Relaxed structures from a DFT study of these cases:
- an O vacancy near the interface of amorphous Al2O3 on amorphous InGa3Zn2O8
- an O vacancy with added 2 H near the interface of amorphous Al2O3 on amorphous InGa3Zn2O8

They can include metastable forms and reference structures, such as a clean host or a free molecule. Learned potentials proposed many of the starting structures, and made any amorphous part.

A periodic cell (Al52Ga30H2In10O157Zn20, charge +2), relaxed in r2SCAN:
271
Lattice="11 0 0 0 11 0 0 0 25.3497" pbc="T T T"
Ga 8.354 3.917 0.238
O 7.871 9.384 0.22
O 0.285 9.906 0.285
In 2.509 3.897 0.437
Zn 7.567 0.338 0.717
Zn 3.616 0.671 0.684
O 5.578 7.187 0.685
Ga 9.584 9.094 0.936
Ga 5.531 5.228 0.963
Ga 3.443 7.337 0.999
O 8.944 5.476 1.148
O 5.795 3.192 1.212
O 3.675 5.462 1.163
In 10.98 6.188 1.241
O 1.516 7.72 1.196
O 8.968 2.829 1.617
O 2.997 2.285 1.673
Zn 10.911 2.878 1.691
O 3.291 10.102 1.73
O 0.362 1 1.76
Zn 1.445 9.685 1.902
O 8.978 10.559 2.136
O 6.258 0.347 2.169
O 0.788 4.467 2.316
O 9.861 7.796 2.333
Ga 6.021 2.086 2.623
O 6.002 5.51 2.795
Zn 8.293 6.411 2.752
O 3.932 7.819 2.777
Ga 10.289 0.383 3.145
O 7.241 8.005 3.075
Zn 8.661 3.679 3.278
Ga 5.616 7.281 3.34
Ga 2.807 2 3.449
Ga 3.851 9.865 3.45
In 7.275 10.016 3.462
O 0.362 9.826 3.588
O 4.632 2.529 3.873
Zn 4.762 4.563 3.885
O 0.935 6.716 3.894
O 7.261 2.438 3.95
Ga 10.695 8.07 3.97
O 2.852 0.339 4.139
Ga 1.261 4.813 4.073
O 9.999 1.846 4.276
O 8.713 5.251 4.296
Zn 2.79 7.136 4.303
O 5.412 9.791 4.41
O 1.743 2.943 4.574
O 3.104 5.21 4.67
O 8.624 10.678 4.943
O 2.947 8.905 5.04
Zn 1.578 10.314 5.1
Ga 8.306 1.525 5.213
O 5.17 7.231 5.166
Ga 5.473 2.446 5.571
O 5.888 4.256 5.612
O 10.078 8.031 5.68
Zn 10.718 2.891 5.828
O 0.526 4.691 5.833
Ga 4.618 8.863 5.97
O 6.666 1.19 6.183
In 7.8 4.998 6.19
Zn 4.793 5.848 6.383
O 8.768 2.884 6.488
In 2.443 3.849 6.514
Zn 10.756 6.313 6.592
In 9.096 9.576 6.697
O 0.568 10.322 6.695
O 4.04 2.414 6.764
O 4.54 10.451 7.016
O 7.073 9.154 7.221
O 0.964 2.402 7.408
Ga 6.32 10.817 7.411
O 9.164 5.79 7.469
Zn 1.691 0.592 7.602
O 6.303 5.991 7.636
O 1.282 7.06 7.556
O 3.635 5.074 7.73
O 4.21 8.042 7.767
Ga 0.831 8.774 7.767
O 8.784 0.248 8.076
In 7.998 2.217 8.431
Ga 4.449 1.919 8.488
O 10.108 8.967 8.572
Zn 2.894 6.71 8.658
In 6.171 7.806 8.747
Ga 3.873 9.763 8.685
O 6.112 1.144 8.757
O 3.138 0.741 8.908
Ga 5.424 4.816 8.914
O 2.041 9.527 8.876
O 7.114 3.992 9.106
Ga 0.359 2.674 9.155
Zn 8.811 5.114 9.208
O 9.645 3.216 9.475
O 4.483 3.299 9.705
O 5.471 9.656 9.677
O 1.558 3.928 9.784
Ga 9.546 10.841 9.763
O 0.133 0.888 9.855
O 4.809 6.288 9.906
O 7.801 7.279 9.939
Ga 9.539 7.859 9.938
Zn 1.812 0.008 10.286
O 10.145 6.198 10.346
Zn 6.286 0.212 10.628
O 8.208 0.958 10.594
O 2.202 6.94 10.723
Ga 3.013 3.327 10.8
O 9.707 9.397 11.083
In 0.812 5.375 11.23
O 2.844 9.801 11.334
O 2.381 1.725 11.482
In 9.204 2.57 11.517
Zn 7.63 6.25 11.578
Ga 4.162 6.432 11.638
O 8.235 4.44 12.03
O 3.232 4.749 12.007
Ga 2.076 8.33 12.003
O 5.226 0.952 12.056
O 0.043 3.463 12.083
O 5.915 6.878 12.303
Zn 3.544 0.181 12.455
Ga 0.99 1.582 12.74
Ga 9.738 8.946 12.902
O 10.137 1.186 12.984
O 3.444 7.539 13.008
O 8.382 7.654 13.069
O 0.527 8.249 13.111
Ga 5.472 2.284 13.275
O 0.504 5.64 13.362
Ga 6.578 8.246 13.372
O 1.831 0.056 13.502
O 7.42 2.512 13.647
O 6.598 10.017 13.609
Zn 4.029 4.086 13.658
Al 8.155 4.137 13.721
Al 0.236 4.002 13.866
O 1.453 2.745 14.057
H 7.803 6.333 14.094
Al 0.623 7.004 14.425
H 7.551 2.029 14.487
O 7.377 5.521 14.487
O 9.814 9.912 14.487
O 9.618 3.755 14.563
Ga 9.76 0.757 14.747
Al 3.722 7.501 14.795
O 4.232 5.691 14.933
O 5.851 7.619 15.041
O 5.464 1.422 15.059
O 3.403 9.309 15.086
Al 2.083 10.521 15.132
Al 6.448 10.915 15.082
O 2.109 6.788 15.293
O 3.288 3.478 15.622
Al 5.896 5.831 15.561
O 8.064 0.543 15.67
O 10.436 7.289 15.705
Al 1.639 2.514 15.844
O 0.83 4.27 15.866
Al 2.567 5.138 15.877
O 10.721 1.807 16.015
O 2.482 0.965 16.056
Al 10.123 9.054 16.057
O 0.791 9.761 16.109
Al 4.807 2.712 16.16
O 5.942 4.144 16.333
O 8.406 8.452 16.273
Al 9.962 3.499 16.378
O 5.82 9.875 16.362
Al 6.677 8.325 16.648
Al 8.991 6.788 16.691
Al 4.174 9.387 16.693
O 9.07 5.04 16.806
O 8.21 2.79 16.95
O 6.965 6.418 17
O 4.203 7.648 16.971
Al 7.436 4.322 17.297
Al 8.052 1.127 17.409
O 2.704 5.316 17.619
O 4.474 2.01 17.701
O 3.077 10.208 17.686
O 1.7 2.586 17.784
Al 1.344 9.647 17.829
Al 2.86 1.047 17.947
Al 3.063 6.976 18.147
O 10.433 3.435 18.201
O 1.601 7.947 18.205
O 10.409 9.114 18.155
O 6.651 0.545 18.285
O 9.487 0.73 18.381
Al 1.361 4.327 18.379
O 6.831 8.493 18.424
Al 0.057 1.77 18.48
O 0.233 5.707 18.548
O 1.073 0.24 18.587
O 9.103 6.876 18.571
Al 9.595 4.97 18.904
Al 7.279 6.799 18.864
Al 10.988 7.435 18.897
O 7.63 4.828 18.992
Al 5.301 1.552 19.23
Al 6.477 10.037 19.401
Al 9.587 10.225 19.35
O 3.559 0.942 19.688
O 4.822 9.351 19.687
O 3.6 6.787 19.792
O 6.126 2.924 20.124
O 1.981 4.258 20.098
O 6.069 6.421 20.075
O 0.558 1.92 20.223
O 8.087 9.973 20.183
Al 1.079 0.183 20.488
O 5.913 0.47 20.606
Al 6.213 4.691 20.574
O 9.819 4.816 20.642
O 0.234 7.504 20.634
O 2.167 9.741 20.554
Al 5.018 7.831 20.673
Al 3.849 10.448 20.688
Al 3.041 5.506 20.847
O 10.531 10.373 20.789
Al 1.374 3.034 21.262
O 4.463 4.586 21.383
Al 6.712 1.824 21.501
Al 0.111 5.861 21.54
Al 1.808 8.176 21.546
O 6.375 8.571 21.607
O 1.869 6.283 21.909
O 3.672 8.242 21.885
Al 7.72 9.578 21.893
O 8.382 2.373 21.979
O 7.281 4.896 22.038
Al 8.979 4.247 22.164
O 1.126 0.425 22.27
O 2.754 2.482 22.276
O 0.415 3.993 22.364
O 4.023 10.96 22.463
Al 10.722 10.206 22.612
Al 4.222 3.393 22.678
O 9.202 9.07 22.726
O 7.222 0.123 22.836
O 5.721 2.467 22.835
O 9.851 6.059 22.769
O 0.906 8.844 23.032
Al 2.59 0.844 23.06
O 5.074 6.406 23.346
Al 8.56 1.391 23.478
Al 6.648 5.785 23.453
Al 4.289 7.928 23.49
Al 5.482 10.827 23.52
Al 9.314 7.492 23.574
O 10.055 0.496 23.879
O 9.32 3.787 23.96
Al 0.086 3.976 24.078
O 7.646 7.127 24.056
O 5.466 9.162 24.132
O 4.112 3.499 24.432
O 2.957 8.021 24.635
O 2.169 0.554 24.705
Al 5.769 2.612 24.776
O 6.681 4.59 24.826
Al 1.133 8.397 24.789
O 5.176 0.882 24.892
O 7.591 1.929 24.869
O 0.976 5.181 24.982
O 10.347 7.713 24.997
O 0.574 2.607 25.081
Al 6.648 8.218 25.079
Al 0.465 0.761 25.248

A periodic cell (Al52Ga30H2In10O157Zn20, charge +2), relaxed in r2SCAN:
271
Lattice="11 0 0 0 11 0 0 0 25.3497" pbc="T T T"
O 7.869 9.384 0.223
Ga 8.334 3.934 0.295
O 0.295 9.921 0.292
In 2.52 3.903 0.451
Zn 7.526 0.322 0.652
Zn 3.637 0.67 0.698
O 5.583 7.189 0.684
Ga 9.589 9.109 0.941
Ga 5.534 5.236 0.968
Ga 3.45 7.348 1.001
O 8.963 5.498 1.127
O 5.821 3.207 1.211
O 3.679 5.471 1.166
O 1.526 7.737 1.201
In 0.001 6.208 1.253
O 9.002 2.849 1.635
O 3.016 2.286 1.679
Zn 10.939 2.888 1.716
O 3.297 10.094 1.729
O 0.379 1.011 1.785
Zn 1.448 9.695 1.919
O 8.989 10.572 2.126
O 6.264 0.357 2.154
O 0.817 4.48 2.311
O 9.869 7.804 2.333
Ga 6.032 2.094 2.624
O 6.01 5.513 2.797
Zn 8.304 6.405 2.758
O 3.943 7.816 2.78
O 7.255 8.004 3.064
Ga 10.284 0.389 3.162
Zn 8.699 3.656 3.322
Ga 5.629 7.286 3.347
Ga 3.86 9.861 3.45
In 7.284 10.021 3.432
Ga 2.816 2.003 3.456
O 0.367 9.834 3.604
O 7.272 2.44 3.946
O 4.639 2.534 3.872
Zn 4.771 4.571 3.898
O 0.936 6.72 3.88
Ga 10.7 8.075 3.974
O 2.866 0.338 4.137
Ga 1.27 4.816 4.077
O 9.99 1.864 4.287
O 8.713 5.251 4.305
Zn 2.789 7.138 4.297
O 5.43 9.772 4.392
O 1.749 2.949 4.574
O 3.107 5.219 4.678
O 8.634 10.679 4.921
O 2.962 8.902 5.034
Zn 1.603 10.319 5.113
Ga 8.289 1.518 5.224
O 5.196 7.216 5.171
Ga 5.448 2.439 5.582
O 5.873 4.247 5.624
O 10.066 8.019 5.677
O 0.512 4.697 5.822
Zn 10.682 2.912 5.855
Ga 4.641 8.85 5.963
O 6.639 1.168 6.153
In 7.779 4.994 6.196
Zn 4.771 5.852 6.4
O 8.736 2.88 6.503
In 2.422 3.852 6.527
Zn 10.728 6.302 6.606
In 9.068 9.56 6.676
O 0.569 10.318 6.693
O 4.013 2.411 6.768
O 4.535 10.438 6.998
O 7.047 9.135 7.197
O 0.925 2.438 7.428
Ga 6.315 10.81 7.404
O 9.146 5.759 7.487
O 1.262 7.051 7.546
Zn 1.609 0.62 7.631
O 3.613 5.074 7.743
O 6.29 5.969 7.652
O 4.203 8.02 7.751
Ga 0.818 8.767 7.759
O 8.743 0.239 8.034
Ga 4.414 1.899 8.489
In 7.976 2.211 8.455
O 10.087 8.978 8.556
O 6.086 1.143 8.738
Zn 2.864 6.712 8.673
In 6.155 7.793 8.749
Ga 3.853 9.749 8.654
O 3.105 0.709 8.887
Ga 5.402 4.805 8.931
O 2.036 9.459 8.898
Ga 0.319 2.682 9.191
O 7.086 3.978 9.157
Zn 8.783 5.095 9.238
O 9.602 3.191 9.526
O 4.45 3.282 9.704
O 5.45 9.645 9.652
Ga 9.54 10.826 9.716
O 0.142 0.85 9.761
O 1.529 3.94 9.795
O 4.795 6.283 9.92
Ga 9.524 7.873 9.933
O 7.783 7.315 9.955
O 10.13 6.208 10.309
Zn 1.79 10.965 10.273
O 8.19 0.915 10.549
Zn 6.285 0.173 10.595
O 2.172 6.911 10.733
Ga 2.985 3.339 10.804
O 9.734 9.408 11.068
In 0.753 5.367 11.231
O 2.835 9.793 11.338
O 2.347 1.726 11.46
In 9.075 2.538 11.591
Zn 7.656 6.283 11.605
Ga 4.176 6.42 11.659
O 5.208 0.964 11.99
O 3.261 4.731 12.031
Ga 2.068 8.313 11.99
O 10.997 3.435 12.069
O 8.301 4.532 12.07
O 5.921 6.896 12.319
Zn 3.526 0.214 12.407
Ga 0.962 1.585 12.726
Ga 9.746 8.989 12.894
O 10.13 1.157 12.963
Ga 5.651 2.388 13.03
O 3.439 7.536 13.004
O 8.393 7.699 13.068
O 0.525 8.26 13.114
O 7.466 2.398 13.389
O 0.47 5.63 13.362
Ga 6.599 8.26 13.382
O 1.839 0.071 13.491
O 6.584 10.041 13.616
Al 8.086 4.011 13.714
Zn 4.085 4.055 13.661
Al 0.18 3.985 13.83
O 1.426 2.753 14.047
H 7.766 6.212 14.096
Al 0.602 7.004 14.411
O 7.327 5.426 14.501
O 9.797 9.957 14.479
O 9.586 3.716 14.571
Ga 9.665 0.826 14.725
Al 3.71 7.497 14.786
O 4.238 5.694 14.936
O 5.88 7.627 15.052
O 3.402 9.308 15.088
Al 2.066 10.507 15.111
Al 6.534 10.909 15.098
H 4.385 0.979 15.2
O 5.3 1.358 15.169
O 2.095 6.788 15.273
O 3.29 3.488 15.593
Al 5.897 5.856 15.573
O 10.437 7.319 15.702
O 8.069 0.514 15.758
Al 1.623 2.5 15.824
O 0.826 4.264 15.881
Al 2.537 5.142 15.856
O 2.576 0.973 15.987
O 10.725 1.8 16.013
Al 10.114 9.09 16.032
O 0.788 9.783 16.113
Al 4.784 2.853 16.275
O 8.415 8.477 16.288
Al 9.97 3.5 16.375
O 5.944 4.181 16.39
O 5.819 9.883 16.358
Al 9.009 6.812 16.702
Al 6.691 8.336 16.659
Al 4.176 9.374 16.7
O 9.103 5.058 16.813
O 8.22 2.807 16.983
O 6.993 6.424 17.004
O 4.2 7.637 16.965
Al 7.471 4.352 17.306
Al 8.053 1.147 17.459
O 2.709 5.304 17.599
O 3.077 10.225 17.671
O 4.465 2.058 17.753
O 1.712 2.566 17.756
Al 1.339 9.652 17.832
Al 2.86 1.051 17.973
Al 3.059 6.964 18.143
O 10.467 3.45 18.206
O 1.612 7.956 18.209
O 10.424 9.131 18.182
O 6.638 0.559 18.308
O 9.494 0.751 18.416
Al 1.353 4.323 18.361
O 6.833 8.491 18.435
Al 0.061 1.77 18.485
O 0.252 5.727 18.547
O 1.085 0.247 18.587
O 9.115 6.892 18.581
Al 9.617 4.99 18.895
Al 7.289 6.798 18.882
Al 10.997 7.452 18.911
O 7.661 4.832 19.003
Al 5.305 1.564 19.273
Al 6.464 10.029 19.416
Al 9.587 10.238 19.373
O 3.538 0.955 19.702
O 4.803 9.333 19.669
O 3.598 6.774 19.784
O 1.987 4.253 20.084
O 6.061 6.39 20.065
O 0.572 1.924 20.221
O 6.162 2.886 20.181
O 8.079 10.007 20.195
Al 1.094 0.186 20.498
O 5.844 0.433 20.609
Al 6.221 4.66 20.592
O 9.841 4.852 20.636
O 2.183 9.751 20.571
O 0.234 7.513 20.654
Al 5.017 7.816 20.659
Al 3.882 10.465 20.695
Al 3.044 5.499 20.845
O 10.54 10.383 20.804
Al 1.39 3.034 21.259
O 4.466 4.579 21.385
Al 6.742 1.712 21.593
Al 0.121 5.871 21.553
Al 1.816 8.192 21.556
O 6.396 8.545 21.567
O 1.874 6.279 21.912
O 3.68 8.223 21.885
Al 7.698 9.605 21.91
O 8.413 2.403 21.97
O 7.299 4.913 22.044
Al 8.99 4.269 22.125
O 1.123 0.449 22.279
O 2.762 2.493 22.288
O 0.415 3.984 22.362
O 4.008 10.955 22.483
Al 10.712 10.242 22.63
Al 4.236 3.396 22.69
O 9.195 9.097 22.747
O 7.12 0.129 22.771
O 9.855 6.017 22.815
O 5.734 2.482 22.859
O 0.904 8.864 23.038
Al 2.59 0.853 23.07
O 5.074 6.391 23.357
Al 6.656 5.796 23.455
Al 4.29 7.914 23.491
Al 5.472 10.817 23.525
Al 8.808 1.773 23.597
Al 9.322 7.502 23.576
O 10.099 0.581 23.921
O 9.348 3.636 23.96
O 7.653 7.139 24.048
Al 0.124 3.988 24.081
O 5.468 9.147 24.125
O 4.122 3.501 24.446
O 2.958 8.021 24.633
O 2.188 0.563 24.72
Al 5.777 2.607 24.777
O 6.711 4.612 24.831
Al 1.14 8.415 24.794
O 5.203 0.871 24.912
O 7.599 1.962 24.886
O 0.983 5.205 24.981
O 10.355 7.728 24.997
O 0.619 2.632 25.102
Al 6.651 8.218 25.079
Al 0.496 0.775 25.278

A periodic cell (Al52Ga30H2In10O157Zn20, charge +2), relaxed in r2SCAN:
271
Lattice="11 0 0 0 11 0 0 0 25.3497" pbc="T T T"
Ga 8.357 3.907 0.234
O 7.865 9.386 0.221
O 0.282 9.907 0.29
In 2.518 3.903 0.432
Zn 7.541 0.332 0.723
Zn 3.605 0.679 0.685
O 5.592 7.19 0.694
Ga 9.581 9.099 0.929
Ga 5.541 5.238 0.968
Ga 3.443 7.339 1.005
O 8.934 5.473 1.149
O 5.797 3.204 1.217
O 3.683 5.465 1.17
In 10.972 6.193 1.245
O 1.516 7.722 1.2
O 8.976 2.831 1.622
O 2.995 2.296 1.681
Zn 10.922 2.882 1.692
O 3.287 10.113 1.741
O 0.362 1.002 1.76
Zn 1.443 9.685 1.903
O 8.966 10.559 2.146
O 6.255 0.363 2.197
O 0.769 4.477 2.339
O 9.852 7.799 2.325
Ga 6.019 2.106 2.634
Zn 8.281 6.423 2.744
O 5.998 5.523 2.809
O 3.926 7.824 2.788
Ga 10.282 0.392 3.135
O 7.235 8.012 3.107
Zn 8.669 3.7 3.268
Ga 5.607 7.293 3.36
Ga 2.803 2.018 3.459
Ga 3.847 9.882 3.46
In 7.269 10.023 3.482
O 0.352 9.832 3.582
O 4.627 2.556 3.883
Zn 4.742 4.59 3.891
O 0.919 6.728 3.912
O 7.256 2.475 3.963
Ga 10.675 8.081 3.966
O 2.852 0.358 4.149
Ga 1.245 4.825 4.09
O 9.998 1.85 4.276
O 8.721 5.267 4.292
Zn 2.772 7.151 4.316
O 5.402 9.802 4.431
O 1.738 2.954 4.592
O 3.09 5.224 4.694
O 2.929 8.924 5.043
O 8.603 10.701 4.967
Zn 1.559 10.338 5.087
Ga 8.303 1.549 5.211
O 5.148 7.248 5.188
Ga 5.473 2.486 5.577
O 5.886 4.295 5.625
O 10.034 8.044 5.662
Zn 10.734 2.88 5.825
O 0.514 4.695 5.852
Ga 4.585 8.876 5.986
O 6.66 1.226 6.195
In 7.806 5.02 6.178
Zn 4.792 5.869 6.413
O 8.772 2.9 6.492
In 2.439 3.88 6.533
Zn 10.741 6.341 6.567
In 9.1 9.607 6.716
O 0.536 10.342 6.672
O 4.045 2.454 6.778
O 4.503 10.471 7.024
O 7.069 9.204 7.242
O 0.964 2.399 7.426
Ga 6.279 10.845 7.395
O 9.16 5.809 7.472
O 1.315 7.079 7.463
Zn 1.702 0.581 7.595
O 6.304 6.024 7.669
Ga 0.828 8.775 7.724
O 3.636 5.101 7.769
O 4.193 8.066 7.803
O 8.843 0.282 8.132
In 7.996 2.237 8.426
Ga 4.453 1.955 8.501
O 10.115 8.893 8.511
Zn 2.856 6.73 8.68
Ga 3.855 9.792 8.713
O 6.113 1.165 8.759
In 6.166 7.848 8.763
O 2.005 9.611 8.817
O 3.139 0.786 8.928
Ga 5.42 4.857 8.94
O 7.099 4.002 9.121
Ga 0.342 2.692 9.159
Zn 8.758 5.129 9.189
O 9.632 3.247 9.493
O 4.492 3.326 9.729
O 5.457 9.692 9.687
O 1.541 3.957 9.783
Ga 9.539 10.929 9.835
Ga 9.512 7.91 9.927
O 0.13 0.957 9.954
O 4.827 6.325 9.966
O 7.761 7.405 10
Zn 1.8 0.043 10.281
O 9.973 6.204 10.453
Zn 6.295 0.213 10.62
O 8.181 1.009 10.649
O 1.985 6.987 10.562
Ga 3.003 3.378 10.794
O 9.782 9.469 11.047
In 0.739 5.399 11.175
O 2.89 9.818 11.259
O 2.408 1.769 11.503
In 9.177 2.629 11.554
Zn 7.876 6.302 11.642
Ga 4.412 6.357 11.749
Ga 2.142 8.297 11.859
O 3.296 4.785 12.001
O 5.277 0.922 12.112
O 0.035 3.472 12.09
O 8.159 4.407 12.134
Zn 3.537 0.197 12.409
O 6.094 6.733 12.446
Ga 0.972 1.612 12.725
O 3.509 7.526 12.913
Ga 9.836 9.049 12.884
O 10.113 1.214 13.02
O 8.533 7.743 13.005
O 0.621 8.325 13.027
Ga 5.462 2.369 13.171
O 0.583 5.647 13.294
O 1.819 0.065 13.464
Ga 6.753 8.146 13.482
Zn 3.906 4.045 13.695
O 6.628 9.94 13.662
Al 8.104 4.238 13.847
O 7.29 2.619 13.886
Al 0.246 4.039 13.87
O 1.473 2.773 14.042
Al 0.697 7.055 14.288
O 9.776 9.933 14.536
O 9.629 3.846 14.592
H 7.483 2.112 14.702
Al 3.772 7.505 14.728
Ga 9.745 0.772 14.784
O 7.545 5.615 14.768
O 4.231 5.67 14.912
O 5.789 7.605 15.067
O 3.429 9.314 15.057
Al 2.05 10.472 15.087
Al 6.498 10.802 15.132
H 4.322 0.937 15.246
O 5.246 1.3 15.173
O 2.134 6.83 15.235
O 10.382 7.249 15.419
O 3.261 3.5 15.64
Al 5.889 5.824 15.586
O 7.999 0.615 15.698
Al 1.615 2.51 15.835
O 0.829 4.3 15.837
Al 8.769 6.549 15.814
Al 2.526 5.185 15.88
O 2.535 0.956 15.963
O 10.719 1.844 16.007
O 8.319 8.269 16.117
Al 10.068 8.937 16.071
O 0.777 9.687 16.062
Al 4.749 2.845 16.301
Al 9.96 3.579 16.415
O 5.924 4.136 16.38
O 5.813 9.829 16.416
Al 6.64 8.241 16.729
Al 4.149 9.351 16.707
O 8.211 2.876 16.949
O 9.092 5.167 16.888
O 4.165 7.641 17.019
O 6.815 6.374 17.114
Al 7.434 4.432 17.338
Al 8.024 1.216 17.452
O 2.669 5.324 17.617
O 3.033 10.212 17.644
O 4.42 2.02 17.751
O 1.692 2.564 17.753
Al 1.299 9.628 17.789
Al 2.822 1.025 17.973
O 10.309 9.107 18.066
O 10.458 3.47 18.203
Al 3 6.986 18.179
O 1.529 7.954 18.226
O 6.624 0.594 18.3
O 9.469 0.769 18.375
Al 1.324 4.333 18.401
Al 0.041 1.786 18.482
O 6.921 8.537 18.451
O 1.04 0.225 18.551
O 0.237 5.724 18.582
Al 7.361 6.842 18.936
Al 9.58 5.064 18.975
O 9.112 6.878 19.036
Al 10.884 7.426 18.957
O 7.633 4.792 19.054
Al 5.266 1.548 19.271
Al 9.565 10.239 19.321
Al 6.474 10.046 19.427
O 4.813 9.344 19.645
O 3.522 0.912 19.701
O 3.577 6.788 19.806
O 6.108 2.906 20.147
O 1.998 4.242 20.096
O 6.069 6.43 20.075
O 0.581 1.908 20.207
O 8.085 10.079 20.206
Al 1.093 0.166 20.47
O 5.866 0.455 20.628
Al 6.245 4.694 20.551
O 2.177 9.731 20.558
O 9.89 4.718 20.685
O 0.293 7.492 20.676
Al 5.02 7.826 20.65
O 10.55 10.338 20.745
Al 3.859 10.417 20.705
Al 3.053 5.492 20.861
Al 1.391 3.019 21.264
O 4.481 4.582 21.389
Al 6.706 1.804 21.517
Al 1.822 8.159 21.547
Al 0.149 5.832 21.568
O 6.382 8.611 21.552
O 3.694 8.258 21.879
Al 7.729 9.596 21.891
O 8.376 2.36 21.983
O 7.291 4.89 22.036
O 1.909 6.264 21.951
Al 8.975 4.223 22.163
O 1.117 0.423 22.254
O 2.78 2.454 22.259
O 0.502 3.986 22.404
O 4.019 10.943 22.482
Al 10.729 10.196 22.589
Al 4.231 3.384 22.675
O 9.21 9.069 22.713
O 7.218 0.129 22.844
O 9.872 6.04 22.782
O 5.723 2.452 22.853
O 0.92 8.849 23.037
Al 2.583 0.83 23.053
Al 6.655 5.781 23.446
O 5.086 6.416 23.352
Al 8.567 1.396 23.489
Al 4.291 7.931 23.488
Al 5.48 10.829 23.532
Al 9.328 7.485 23.558
O 10.059 0.492 23.875
O 9.331 3.76 23.956
O 7.655 7.129 24.04
Al 0.096 3.975 24.088
O 5.477 9.158 24.123
O 4.113 3.495 24.431
O 2.963 8.025 24.642
O 2.165 0.551 24.702
Al 5.769 2.611 24.783
O 6.687 4.591 24.825
Al 1.135 8.4 24.79
O 5.185 0.875 24.916
O 7.593 1.93 24.882
O 0.974 5.18 25.006
O 10.347 7.716 24.993
O 0.58 2.607 25.093
Al 6.655 8.211 25.069
Al 0.461 0.76 25.245
